Relaxed structures: P63/mmc LaSeF(10-10) on Fm-3m PbS(100)

1 cell of LaSeF(10-10) on 2 of PbS(100), with [1-210] along [011]; the film is strained by +2.6% and −0.1% in the plane and −0.5% along its normal. The learned potential PET-MAD placed the film on the substrate, for up to three pairs of terminations. DFT then relaxed up to 6 Å on each side of the interface, with the rest of the substrate held and the rest of the film rigid, and the same atoms of each slab alone.

The interface (10 F, 10 La, 16 Pb, 16 S and 10 Se atoms), relaxed in r2SCAN+rVV10:
62
Lattice="4.2033 0 0 0 8.4066 0 0 0 56" pbc="T T F"
Pb 2.106 2.104 7.106
Pb 2.106 6.307 7.106
S 0.006 0.008 7.153
S 0.006 4.211 7.153
S 2.107 2.099 9.884
Pb 0.003 4.201 9.928
S 2.107 6.302 9.884
Pb 0.003 8.404 9.928
S 0 0 13.037
Pb 2.102 2.102 13.037
S 0 4.203 13.037
Pb 2.102 6.305 13.037
Pb 0 0 16.009
S 2.102 2.102 16.009
Pb 0 4.203 16.009
S 2.102 6.305 16.009
S 0 0 18.981
Pb 2.102 2.102 18.981
S 0 4.203 18.981
Pb 2.102 6.305 18.981
Pb 0 0 21.953
S 2.102 2.102 21.953
Pb 0 4.203 21.953
S 2.102 6.305 21.953
Pb 2.094 2.081 25.032
S 4.195 4.212 25.029
Pb 2.094 6.308 24.985
S 4.195 0.004 25.103
S 2.092 2.104 27.833
Pb 4.191 4.113 27.831
S 2.091 6.331 27.78
Pb 4.191 8.373 27.939
F 4.192 6.029 29.857
La 2.09 6.065 30.935
Se 4.19 3.902 32.042
Se 4.19 8.23 31.991
La 2.087 1.859 33.242
F 2.088 6.071 33.297
F 4.189 1.84 34.476
La 4.19 6.052 34.477
Se 2.087 3.943 35.67
Se 2.088 8.16 35.671
La 4.189 1.846 36.884
F 4.189 6.049 36.884
F 2.088 1.846 38.092
La 2.088 6.049 38.092
Se 4.189 3.947 39.3
Se 4.189 8.151 39.3
La 2.088 1.846 40.508
F 2.088 6.049 40.508
F 4.189 1.846 41.716
La 4.189 6.049 41.716
Se 2.083 3.956 42.922
Se 2.084 8.139 42.924
La 4.191 1.846 44.135
F 4.19 6.046 44.124
F 2.09 1.845 45.332
La 2.087 6.047 45.361
Se 4.189 3.967 46.527
Se 4.191 8.132 46.527
La 2.088 1.846 47.682
F 4.19 1.847 48.882

The strained slab of P63/mmc LaSeF(10-10) alone (10 F, 10 La and 10 Se atoms), relaxed in r2SCAN+rVV10:
30
Lattice="4.2033 0 0 0 8.4066 0 0 0 33.6" pbc="T T F"
F 4.194 6.04 7.213
La 2.093 6.038 8.422
Se 4.188 3.913 9.547
Se 4.188 8.166 9.547
La 2.087 1.836 10.76
F 2.088 6.039 10.761
F 4.188 1.837 11.972
La 4.19 6.039 11.97
Se 2.087 3.93 13.168
Se 2.087 8.15 13.167
La 4.189 1.837 14.385
F 4.189 6.04 14.385
F 2.087 1.837 15.593
La 2.087 6.04 15.593
Se 4.189 3.939 16.801
Se 4.189 8.142 16.801
La 2.087 1.837 18.009
F 2.087 6.04 18.009
F 4.189 1.837 19.216
La 4.189 6.04 19.216
Se 2.082 3.947 20.422
Se 2.083 8.13 20.424
La 4.191 1.837 21.636
F 4.189 6.038 21.624
F 2.09 1.836 22.832
La 2.087 6.038 22.861
Se 4.188 3.958 24.027
Se 4.191 8.123 24.027
La 2.087 1.837 25.182
F 4.19 1.838 26.382
